Relaxed structures from a DFT study of these cases:
- interstitial B in TiC (Fm-3m)
- a neutral C vacancy in TiC (Fm-3m)
- B trapped at a vacancy of C in TiC (Fm-3m)
- a neutral Ti vacancy in TiC (Fm-3m); reconstructed, with host C displaced off the lattice sites
- B trapped at a vacancy of Ti in TiC (Fm-3m)
- B migration by the interstitial mechanism in TiC (Fm-3m)

They can include metastable forms, forms that only their symmetry keeps from distorting, and reference structures, such as a clean host or a free molecule. Many lattices were held, and may come from another functional. Learned potentials proposed many of the starting structures, and made any amorphous part.

A supercell (1 B, 64 C and 64 Ti atoms), relaxed in r2SCAN:
129
Lattice="0 8.6642 8.6642 8.6642 0 8.6642 8.6642 8.6642 0" pbc="T T T"
Ti 0.002 0.003 0.003
Ti 6.492 6.493 0.003
C 2.241 2.241 2.242
C 6.49 6.491 2.167
C 8.669 8.67 2.166
C 4.254 4.254 2.254
B 3.263 3.263 3.265
C 4.253 2.254 4.254
C 2.254 4.253 4.254
C 6.531 4.346 4.346
C 4.345 6.531 4.346
Ti 6.527 6.527 4.338
C 8.667 6.496 4.329
Ti 8.638 8.638 4.336
C 10.816 8.635 4.345
C 6.496 8.667 4.329
C 8.634 10.817 4.345
Ti 4.477 4.478 4.478
Ti 10.694 10.695 4.457
Ti 6.492 0.003 6.493
C 6.49 2.167 6.491
C 4.345 4.346 6.531
Ti 6.527 4.338 6.527
C 8.667 4.329 6.496
Ti 0.002 6.492 6.493
C 2.166 6.491 6.491
Ti 4.337 6.527 6.527
C 6.508 6.508 6.508
Ti 8.663 6.501 6.501
C 10.832 6.496 6.497
Ti 10.825 8.64 6.523
C 4.329 8.667 6.496
Ti 6.5 8.664 6.501
C 8.656 8.656 6.507
C 12.995 8.671 6.49
C 6.496 10.832 6.497
Ti 8.639 10.826 6.523
C 10.816 10.816 6.524
Ti 12.992 10.837 6.508
C 8.671 12.995 6.49
Ti 10.836 12.993 6.508
Ti 8.638 4.336 8.639
C 10.816 4.344 8.635
Ti 10.825 6.522 8.64
Ti 4.335 8.639 8.639
C 4.344 10.817 8.635
Ti 6.522 10.826 8.64
C 8.669 2.166 8.67
C 6.496 4.329 8.667
C 4.329 6.496 8.667
Ti 6.5 6.501 8.664
C 8.656 6.507 8.656
C 12.995 6.49 8.671
C 2.166 8.669 8.67
C 6.506 8.656 8.656
Ti 8.664 8.664 8.665
C 10.832 8.666 8.666
Ti 13.001 8.665 8.665
C 15.161 8.663 8.663
C 8.665 10.832 8.666
Ti 10.832 10.833 8.677
C 12.996 10.829 8.657
Ti 15.161 10.824 8.664
C 6.49 12.995 8.671
Ti 8.664 13.002 8.665
C 10.829 12.996 8.657
Ti 12.995 12.996 8.679
C 8.662 15.162 8.663
Ti 10.824 15.161 8.664
Ti 10.695 4.456 10.696
Ti 4.456 10.696 10.695
C 8.635 4.344 10.817
C 6.496 6.496 10.833
Ti 8.64 6.522 10.826
C 10.815 6.523 10.816
Ti 12.992 6.508 10.837
C 4.344 8.635 10.817
Ti 6.522 8.64 10.826
C 8.665 8.666 10.833
Ti 10.832 8.677 10.833
C 12.996 8.657 10.829
Ti 15.161 8.664 10.825
C 6.523 10.816 10.816
Ti 8.676 10.833 10.833
C 10.832 10.832 10.832
Ti 12.996 10.83 10.83
C 15.167 10.83 10.83
Ti 17.317 10.832 10.832
Ti 6.507 12.993 10.837
C 8.656 12.996 10.829
Ti 10.83 12.996 10.83
C 12.993 12.993 10.834
Ti 15.148 12.993 10.831
Ti 12.993 15.149 10.831
Ti 8.663 15.162 10.824
C 10.829 15.167 10.83
Ti 10.832 17.317 10.832
C 8.671 6.49 12.995
Ti 10.836 6.508 12.993
C 6.49 8.671 12.995
Ti 8.664 8.665 13.002
C 10.829 8.657 12.996
Ti 12.995 8.679 12.996
Ti 6.507 10.837 12.993
C 8.656 10.829 12.996
Ti 10.83 10.83 12.997
C 12.993 10.834 12.994
Ti 15.148 10.831 12.993
Ti 8.678 12.996 12.996
C 10.833 12.993 12.993
Ti 12.995 12.996 12.996
C 15.17 12.997 12.998
Ti 17.316 12.991 12.991
Ti 10.83 15.148 12.993
C 12.997 15.17 12.998
Ti 15.16 15.161 13
Ti 12.99 17.316 12.991
Ti 12.993 10.831 15.149
Ti 10.83 12.993 15.149
C 8.663 8.663 15.162
Ti 10.824 8.664 15.162
Ti 8.663 10.824 15.162
C 10.83 10.83 15.168
C 12.997 12.997 15.17
Ti 15.16 13 15.161
Ti 12.999 15.161 15.161
C 15.162 15.162 15.162
Ti 10.832 10.832 17.317
Ti 12.99 12.991 17.316

A supercell (63 C and 64 Ti atoms), relaxed in r2SCAN:
127
Lattice="0 8.6642 8.6642 8.6642 0 8.6642 8.6642 8.6642 0" pbc="T T T"
Ti 0.007 0.007 0.007
Ti 4.323 4.323 0.008
Ti 6.497 6.497 -0.002
C 4.318 4.318 2.165
Ti 6.509 4.341 2.167
Ti 4.341 6.509 2.167
C 6.498 6.498 2.166
C 8.677 8.678 2.166
Ti 4.323 0.008 4.323
C 4.318 2.166 4.318
Ti 6.509 2.167 4.341
Ti 0.008 4.323 4.323
C 2.165 4.318 4.318
Ti 4.325 4.325 4.325
C 6.498 4.332 4.332
Ti 8.663 4.333 4.333
Ti 2.166 6.509 4.341
C 4.332 6.499 4.332
Ti 6.499 6.499 4.333
C 8.663 6.497 4.333
Ti 4.333 8.663 4.333
C 6.497 8.663 4.333
Ti 8.672 8.673 4.324
C 10.83 8.677 4.32
C 8.676 10.83 4.319
Ti 10.831 10.832 4.435
Ti 4.341 2.167 6.509
C 6.498 2.166 6.498
Ti 2.166 4.341 6.509
C 4.332 4.332 6.499
Ti 6.499 4.333 6.499
C 8.663 4.333 6.497
C 2.166 6.498 6.498
Ti 4.333 6.499 6.499
C 6.498 6.498 6.498
Ti 8.663 6.498 6.498
C 10.83 6.498 6.498
Ti 12.996 6.497 6.498
C 4.332 8.663 6.497
Ti 6.498 8.663 6.498
C 8.664 8.664 6.499
Ti 10.831 8.656 6.509
C 12.996 8.663 6.499
Ti 15.161 8.662 6.497
C 6.498 10.83 6.498
Ti 8.656 10.831 6.509
C 10.831 10.831 6.481
Ti 6.497 12.997 6.498
C 8.663 12.997 6.499
C 8.677 2.166 8.678
Ti 4.333 4.333 8.664
C 6.497 4.333 8.663
Ti 8.672 4.324 8.673
C 10.83 4.319 8.677
C 4.333 6.497 8.664
Ti 6.498 6.498 8.664
C 8.664 6.499 8.664
Ti 10.831 6.509 8.656
C 12.996 6.499 8.663
C 2.166 8.677 8.678
Ti 4.323 8.673 8.673
C 6.499 8.664 8.664
Ti 8.663 8.664 8.664
C 10.829 8.663 8.663
Ti 12.996 8.663 8.663
C 15.161 8.664 8.664
C 4.319 10.83 8.677
Ti 6.509 10.831 8.656
C 8.662 10.83 8.663
Ti 10.831 10.831 8.674
C 12.997 10.83 8.663
Ti 15.151 10.829 8.655
C 6.498 12.997 8.663
Ti 8.663 12.996 8.663
C 10.83 12.997 8.663
C 8.663 15.161 8.664
Ti 10.829 15.151 8.655
C 8.676 4.319 10.83
Ti 10.831 4.435 10.832
C 6.498 6.498 10.83
Ti 8.656 6.509 10.831
C 10.831 6.481 10.831
C 4.319 8.676 10.83
Ti 6.509 8.656 10.831
C 8.663 8.663 10.83
Ti 10.831 8.674 10.831
C 12.997 8.663 10.83
Ti 15.151 8.655 10.829
Ti 4.435 10.832 10.832
C 6.48 10.831 10.831
Ti 8.674 10.831 10.831
C 10.83 10.83 10.83
Ti 12.986 10.829 10.829
C 15.179 10.829 10.829
Ti 17.224 10.828 10.828
C 8.663 12.997 10.83
Ti 10.829 12.986 10.829
C 12.997 12.997 10.831
Ti 15.151 13.004 10.829
Ti 8.654 15.151 10.829
C 10.829 15.179 10.829
Ti 13.004 15.151 10.829
Ti 10.828 17.225 10.828
C 8.663 6.499 12.997
C 6.498 8.663 12.997
Ti 8.662 8.663 12.997
C 10.83 8.663 12.997
C 8.663 10.83 12.997
Ti 10.829 10.829 12.986
C 12.997 10.83 12.997
Ti 15.151 10.829 13.004
C 10.83 12.997 12.997
Ti 12.996 12.996 12.997
C 15.161 12.996 12.996
Ti 10.829 15.151 13.004
C 12.995 15.161 12.996
Ti 15.161 15.162 12.997
C 8.663 8.664 15.161
Ti 10.829 8.654 15.151
Ti 8.654 10.829 15.151
C 10.829 10.829 15.18
Ti 13.003 10.829 15.151
Ti 10.829 13.004 15.151
C 12.995 12.996 15.161
C 15.162 15.162 15.162
Ti 17.326 15.161 15.161
Ti 10.828 10.829 17.225

A supercell (1 B, 63 C and 64 Ti atoms), relaxed in r2SCAN:
128
Lattice="0 8.6642 8.6642 8.6642 0 8.6642 8.6642 8.6642 0" pbc="T T T"
Ti 0 0 0
Ti 4.331 4.331 0
B 2.165 2.166 2.166
C 4.336 4.336 2.165
Ti 6.5 4.337 2.166
Ti 4.336 6.5 2.166
C 6.497 6.498 2.166
Ti 8.658 6.495 2.166
Ti 6.495 8.659 2.166
C 8.659 8.659 2.167
Ti 4.331 0 4.332
C 4.336 2.165 4.337
Ti 6.5 2.166 4.337
Ti 0 4.331 4.332
C 2.165 4.336 4.337
Ti 4.331 4.331 4.331
C 6.498 4.333 4.333
Ti 8.663 4.332 4.333
Ti 2.166 6.5 4.337
C 4.332 6.498 4.333
Ti 6.498 6.498 4.334
C 8.662 6.497 4.334
Ti 10.83 6.495 4.337
Ti 4.332 8.663 4.333
C 6.496 8.662 4.334
Ti 8.664 8.664 4.332
C 10.829 8.657 4.338
Ti 6.495 10.83 4.337
C 8.657 10.83 4.338
Ti 10.829 10.829 4.378
Ti 4.336 2.166 6.501
C 6.497 2.166 6.498
Ti 8.658 2.165 6.495
Ti 2.166 4.337 6.501
C 4.332 4.333 6.499
Ti 6.498 4.333 6.498
C 8.662 4.333 6.497
Ti 10.83 4.337 6.496
C 2.165 6.498 6.498
Ti 4.333 6.498 6.498
C 6.497 6.498 6.498
Ti 8.662 6.497 6.498
C 10.83 6.498 6.498
Ti 12.997 6.498 6.498
Ti 2.165 8.659 6.495
C 4.333 8.662 6.497
Ti 6.497 8.662 6.498
C 8.662 8.663 6.5
Ti 10.83 8.659 6.5
C 12.997 8.662 6.499
Ti 4.336 10.83 6.496
C 6.497 10.83 6.498
Ti 8.659 10.83 6.5
C 10.83 10.83 6.5
Ti 6.498 12.997 6.498
C 8.662 12.998 6.499
Ti 6.495 2.165 8.659
C 8.659 2.166 8.659
Ti 4.332 4.332 8.664
C 6.496 4.333 8.662
Ti 8.664 4.331 8.665
C 10.83 4.338 8.658
Ti 2.165 6.495 8.659
C 4.333 6.497 8.662
Ti 6.497 6.497 8.662
C 8.662 6.499 8.663
Ti 10.83 6.5 8.659
C 12.997 6.499 8.662
C 2.166 8.659 8.66
Ti 4.331 8.664 8.665
C 6.499 8.663 8.663
Ti 8.663 8.663 8.664
C 10.83 8.664 8.665
Ti 12.996 8.663 8.664
C 15.161 8.663 8.663
C 4.338 10.83 8.658
Ti 6.5 10.83 8.659
C 8.664 10.83 8.665
Ti 10.829 10.829 8.666
C 12.996 10.83 8.664
C 6.498 12.998 8.662
Ti 8.663 12.996 8.664
C 10.83 12.996 8.664
C 8.662 15.161 8.663
Ti 6.495 4.337 10.83
C 8.657 4.338 10.83
Ti 10.829 4.377 10.83
Ti 4.336 6.495 10.83
C 6.497 6.498 10.83
Ti 8.659 6.5 10.83
C 10.83 6.5 10.83
C 4.338 8.657 10.83
Ti 6.499 8.659 10.83
C 8.664 8.664 10.83
Ti 10.829 8.665 10.83
C 12.996 8.664 10.83
Ti 4.377 10.829 10.83
C 6.5 10.83 10.83
Ti 8.665 10.829 10.83
C 10.83 10.83 10.83
Ti 12.994 10.83 10.83
C 15.159 10.83 10.83
Ti 17.282 10.83 10.831
C 8.663 12.996 10.83
Ti 10.83 12.994 10.83
C 12.995 12.995 10.83
C 10.829 15.159 10.83
Ti 10.83 17.282 10.831
C 8.662 6.499 12.998
C 6.498 8.662 12.998
Ti 8.663 8.663 12.997
C 10.829 8.664 12.996
C 8.663 10.83 12.996
Ti 10.83 10.83 12.995
C 12.995 10.83 12.995
C 10.829 12.995 12.995
Ti 12.996 12.996 12.997
C 15.16 12.997 12.997
C 12.997 15.16 12.997
Ti 15.162 15.162 12.998
C 8.662 8.663 15.162
C 10.829 10.83 15.16
C 12.997 12.997 15.161
C 15.162 15.162 15.162
Ti 17.326 15.162 15.162
Ti 15.161 17.326 15.162
Ti 10.83 10.831 17.283
Ti 15.162 15.162 17.326

A supercell (64 C and 63 Ti atoms), relaxed in r2SCAN:
127
Lattice="0 8.6642 8.6642 8.6642 0 8.6642 8.6642 8.6642 0" pbc="T T T"
Ti 2.233 2.235 0.003
Ti 4.332 4.335 0.002
C 8.132 8.135 0.005
C 2.156 2.159 2.167
Ti 4.351 2.183 2.18
C 4.332 4.335 2.178
Ti 6.485 4.317 2.179
Ti 2.18 4.354 2.18
Ti 4.314 6.488 2.179
C 6.508 6.51 2.169
Ti 4.332 0.003 4.333
C 4.335 2.169 4.339
Ti 0 4.335 4.334
C 2.166 4.338 4.339
Ti 4.333 4.336 4.343
C 6.498 4.332 4.34
Ti 8.664 4.335 4.333
C 4.33 6.501 4.34
Ti 6.504 6.507 4.331
C 8.663 6.511 4.321
Ti 10.819 6.513 4.321
Ti 4.332 8.667 4.333
C 6.508 8.666 4.321
C 10.82 8.669 4.32
Ti 6.51 10.822 4.321
C 8.666 10.822 4.32
Ti 10.825 10.828 4.332
Ti 8.665 8.668 4.446
C 6.529 2.139 6.516
Ti 8.677 2.267 6.489
C 4.332 4.335 6.505
Ti 6.491 4.343 6.504
C 8.669 4.307 6.505
Ti 10.844 4.354 6.489
C 2.136 6.532 6.516
Ti 4.34 6.494 6.504
C 6.495 6.498 6.505
Ti 8.663 6.501 6.508
C 10.832 6.501 6.497
Ti 2.264 8.68 6.489
C 4.304 8.672 6.505
Ti 6.498 8.665 6.508
C 8.665 8.668 6.488
Ti 10.831 8.67 6.51
C 13.024 8.663 6.503
Ti 15.063 8.655 6.49
C 6.498 10.835 6.497
Ti 8.667 10.834 6.51
C 10.835 10.838 6.505
Ti 12.989 10.84 6.504
C 8.66 13.027 6.503
Ti 10.837 12.992 6.504
Ti 8.652 15.066 6.49
C 9.197 0.536 8.665
C 8.719 1.951 8.667
Ti 6.489 2.178 8.666
Ti 4.332 4.335 8.666
C 6.513 4.32 8.666
C 10.84 4.342 8.665
Ti 8.68 4.367 8.664
Ti 15.096 6.435 8.664
Ti 2.175 6.492 8.666
C 4.317 6.516 8.666
Ti 6.496 6.499 8.665
C 8.667 6.483 8.666
Ti 10.824 6.507 8.666
C 12.989 6.492 8.666
C 15.381 8.613 8.665
C 1.948 8.722 8.667
Ti 4.365 8.682 8.664
C 6.48 8.67 8.666
Ti 8.664 8.667 8.666
C 10.848 8.665 8.665
Ti 12.964 8.652 8.667
C 4.339 10.842 8.665
Ti 6.504 10.827 8.666
Ti 10.832 10.835 8.666
C 13.012 10.818 8.666
C 8.662 10.851 8.665
C 6.489 12.992 8.666
Ti 8.649 12.967 8.667
C 10.815 13.014 8.666
C 8.61 15.383 8.665
Ti 8.677 2.268 10.841
Ti 6.491 4.342 10.827
C 8.669 4.307 10.828
Ti 4.339 6.494 10.827
C 6.494 6.497 10.827
Ti 8.662 6.5 10.821
C 10.831 6.5 10.834
Ti 2.265 8.679 10.841
C 4.304 8.672 10.828
Ti 6.497 8.665 10.821
C 8.663 8.666 10.844
Ti 10.83 8.669 10.824
C 13.025 8.662 10.826
Ti 15.065 8.654 10.843
C 6.497 10.834 10.834
Ti 8.666 10.833 10.824
C 10.833 10.836 10.826
Ti 12.988 10.84 10.827
C 15.192 10.802 10.816
C 8.659 13.028 10.826
Ti 10.837 12.991 10.827
C 12.996 12.999 10.827
Ti 8.651 15.068 10.843
C 10.8 15.195 10.816
Ti 8.663 8.666 12.885
Ti 6.503 6.506 12.999
C 8.663 6.512 13.011
Ti 10.818 6.513 13.011
C 6.509 8.666 13.011
C 10.82 8.669 13.01
Ti 6.51 10.821 13.011
C 8.666 10.823 13.01
Ti 10.825 10.828 13
C 12.999 10.833 12.992
C 10.83 13.002 12.992
Ti 12.996 12.999 12.989
C 15.162 12.996 12.992
C 12.993 15.165 12.992
C 10.821 10.824 15.162
Ti 13.015 10.846 15.153
C 12.997 13 15.154
Ti 15.149 12.98 15.152
Ti 12.977 15.152 15.152
C 15.173 15.176 15.164

A supercell (1 B, 64 C and 63 Ti atoms), relaxed in r2SCAN:
128
Lattice="0 8.6642 8.6642 8.6642 0 8.6642 8.6642 8.6642 0" pbc="T T T"
C 8.748 8.622 2.004
C 6.527 6.51 2.137
C 2.165 2.166 2.166
Ti 4.339 2.174 2.173
Ti 2.166 4.332 2.167
C 4.333 4.334 2.167
Ti 8.686 6.466 2.268
Ti 4.343 -0.001 4.343
Ti 2.172 2.174 4.34
C 4.332 2.171 4.333
Ti 6.493 2.173 4.329
C 2.166 4.334 4.333
Ti 4.331 4.34 4.331
C 6.498 4.337 4.33
C 4.332 6.5 4.332
Ti 6.495 6.503 4.338
C 8.672 6.499 4.303
Ti 4.331 8.663 4.332
C 6.513 8.662 4.316
Ti 8.69 8.669 4.346
C 10.843 8.661 4.348
Ti 6.502 10.82 4.327
C 8.668 10.82 4.318
Ti 4.328 2.173 6.494
C 6.484 2.177 6.485
Ti 8.657 2.177 6.488
C 4.329 4.337 6.499
Ti 6.491 4.337 6.492
C 8.662 4.338 6.492
C 2.136 6.51 6.528
Ti 4.338 6.503 6.496
C 6.495 6.503 6.495
Ti 8.665 6.495 6.511
C 10.834 6.494 6.504
Ti 12.982 6.49 6.491
C 4.315 8.662 6.513
Ti 6.498 8.663 6.499
C 8.665 8.662 6.482
Ti 10.833 8.663 6.505
C 12.993 8.664 6.497
Ti 4.326 10.82 6.503
C 6.495 10.823 6.496
Ti 8.663 10.818 6.487
C 10.828 10.83 6.497
Ti 6.505 12.996 6.506
C 8.663 13.004 6.51
Ti 10.817 13.005 6.509
B 8.183 0.44 8.183
C 8.606 2.108 8.607
C 15.257 8.683 8.63
Ti 6.487 2.177 8.658
Ti 10.831 2.186 8.671
C 6.491 4.338 8.663
Ti 8.655 4.331 8.655
C 10.824 4.32 8.663
Ti 12.987 4.325 8.664
Ti 2.268 6.466 8.687
C 4.303 6.499 8.673
Ti 6.51 6.495 8.666
C 8.66 6.492 8.661
Ti 10.822 6.498 8.666
C 13.02 6.499 8.662
Ti 15.059 6.501 8.659
C 2.004 8.621 8.749
Ti 4.345 8.669 8.69
C 6.481 8.662 8.666
Ti 8.663 8.652 8.664
C 10.837 8.661 8.666
Ti 12.994 8.685 8.651
C 4.318 10.82 8.669
Ti 6.486 10.818 8.664
C 8.661 10.841 8.662
Ti 10.836 10.817 8.665
C 12.987 10.832 8.663
Ti 8.659 12.889 8.659
C 6.51 13.004 8.664
C 10.818 13.003 8.667
Ti 13.007 12.982 8.665
C 9.275 17.307 9.276
Ti 8.67 2.186 10.832
C 8.662 4.32 10.825
C 6.503 6.494 10.834
Ti 8.665 6.498 10.822
C 10.832 6.499 10.832
Ti 12.987 6.5 10.836
C 4.348 8.661 10.843
Ti 6.504 8.663 10.833
C 8.665 8.661 10.838
Ti 10.828 8.662 10.828
C 13.009 8.664 10.825
Ti 15.151 8.655 10.82
C 6.496 10.83 10.829
Ti 8.664 10.817 10.837
C 10.832 10.821 10.833
Ti 12.995 10.826 10.831
C 15.175 10.817 10.822
Ti 6.509 13.005 10.818
C 8.666 13.003 10.819
Ti 10.826 12.993 10.827
C 13.003 12.986 10.834
Ti 15.163 12.991 10.83
C 10.838 15.143 10.839
Ti 13.015 15.149 10.85
Ti 10.893 17.317 10.894
Ti 8.663 4.325 12.988
C 8.662 6.499 13.021
Ti 10.836 6.5 12.988
C 6.497 8.664 12.994
Ti 8.65 8.685 12.995
C 10.825 8.664 13.01
C 8.662 10.832 12.988
Ti 10.83 10.826 12.996
C 12.997 10.823 12.998
Ti 8.665 12.982 13.008
C 10.834 12.986 13.003
Ti 13 12.984 13.001
C 15.165 12.99 12.997
Ti 10.849 15.149 13.016
C 13.004 15.153 13.005
Ti 15.154 15.154 12.983
Ti 8.659 6.5 15.06
Ti 15.144 17.316 15.145
Ti 10.819 8.654 15.152
C 10.821 10.817 15.175
Ti 10.829 12.991 15.164
C 12.996 12.99 15.166
C 15.186 15.167 15.186
C 8.629 8.682 15.258

A supercell (1 B, 64 C and 63 Ti atoms), relaxed in r2SCAN:
128
Lattice="0 8.6642 8.6642 8.6642 0 8.6642 8.6642 8.6642 0" pbc="T T T"
C 8.651 8.731 1.995
C 2.162 2.148 2.148
Ti 0.012 2.217 2.216
C 4.337 4.335 2.165
Ti 6.5 4.333 2.166
Ti 2.176 4.351 2.178
Ti 4.342 6.504 2.161
C 6.509 6.508 2.157
Ti 6.487 8.674 2.186
Ti 10.845 8.675 2.275
Ti 4.341 0.001 4.343
C 4.337 2.166 4.335
Ti 6.5 2.167 4.333
C 2.175 4.331 4.33
Ti 4.34 4.334 4.333
C 6.502 4.333 4.332
Ti 8.662 4.331 4.33
Ti 2.176 6.484 4.312
C 4.337 6.499 4.329
Ti 6.502 6.5 4.33
C 8.662 6.511 4.316
Ti 10.823 6.494 4.34
Ti 4.337 8.664 4.326
C 6.501 8.667 4.331
Ti 8.639 8.685 4.346
C 10.827 8.67 4.306
C 8.663 10.838 4.341
Ti 2.176 2.179 4.351
Ti 0.014 6.445 6.444
Ti 4.342 2.162 6.503
C 6.509 2.158 6.508
Ti 2.176 4.313 6.484
C 4.337 4.33 6.498
Ti 6.502 4.331 6.499
C 8.662 4.316 6.511
Ti 10.823 4.34 6.493
C 2.167 6.506 6.505
Ti 4.329 6.507 6.506
C 6.502 6.497 6.496
Ti 8.665 6.499 6.498
C 10.824 6.496 6.495
Ti 13 6.502 6.501
C 4.321 8.663 6.508
Ti 6.506 8.663 6.492
C 8.664 8.664 6.482
Ti 10.829 8.663 6.505
C 13.007 8.665 6.51
Ti 4.32 10.819 6.509
C 6.494 10.831 6.499
Ti 8.665 10.829 6.502
C 10.831 10.828 6.498
C 8.664 12.984 6.489
Ti 8.646 12.993 8.648
Ti 10.828 15.059 8.649
C 8.662 15.239 8.615
C 8.651 1.995 8.73
Ti 6.488 2.187 8.674
Ti 10.845 2.275 8.674
Ti 4.337 4.327 8.663
C 6.501 4.332 8.667
Ti 8.639 4.347 8.684
C 10.827 4.307 8.669
Ti 13.006 4.344 8.664
C 4.321 6.509 8.662
Ti 6.506 6.492 8.662
C 8.664 6.482 8.663
Ti 10.829 6.505 8.662
C 13.007 6.51 8.664
Ti 4.435 8.669 8.669
C 6.486 8.663 8.663
Ti 8.671 8.665 8.665
C 10.846 8.665 8.664
Ti 12.962 8.667 8.666
C 15.449 8.679 8.679
C 4.322 10.819 8.666
Ti 6.509 10.841 8.665
C 8.665 10.836 8.664
Ti 10.826 10.824 8.663
C 13.003 10.825 8.664
C 6.501 12.998 8.663
C 10.827 13.021 8.659
Ti 6.505 15.139 8.657
C 16.948 9.241 9.241
C 8.663 4.342 10.837
Ti 4.32 6.51 10.818
C 6.494 6.5 10.831
Ti 8.665 6.503 10.828
C 10.831 6.498 10.827
C 4.322 8.666 10.818
Ti 6.509 8.665 10.841
C 8.665 8.664 10.835
Ti 10.826 8.664 10.823
C 13.003 8.665 10.824
Ti 4.332 10.826 10.825
C 6.502 10.833 10.833
Ti 8.664 10.829 10.828
C 10.823 10.834 10.833
Ti 12.995 10.832 10.831
C 15.146 10.846 10.845
C 8.662 13.009 10.824
Ti 10.825 12.986 10.835
C 12.988 13 10.829
Ti 15.15 13.006 10.838
Ti 8.671 15.155 10.824
C 10.812 15.196 10.8
Ti 8.663 4.331 12.995
C 8.664 6.489 12.983
Ti 8.646 8.648 12.992
C 6.501 8.663 12.997
C 10.827 8.66 13.02
C 8.662 10.825 13.009
Ti 10.825 10.835 12.985
C 12.988 10.83 13
Ti 15.15 10.839 13.005
C 10.826 12.997 12.996
Ti 12.983 12.998 12.998
C 15.154 12.998 12.997
C 12.991 15.164 12.995
Ti 15.151 15.154 12.986
Ti 6.505 8.658 15.138
Ti 10.828 8.65 15.057
C 8.662 8.616 15.238
Ti 8.671 10.824 15.154
C 10.812 10.8 15.195
C 12.991 12.995 15.163
Ti 15.151 12.987 15.154
C 15.155 15.153 15.152
B 17.013 16.764 16.763
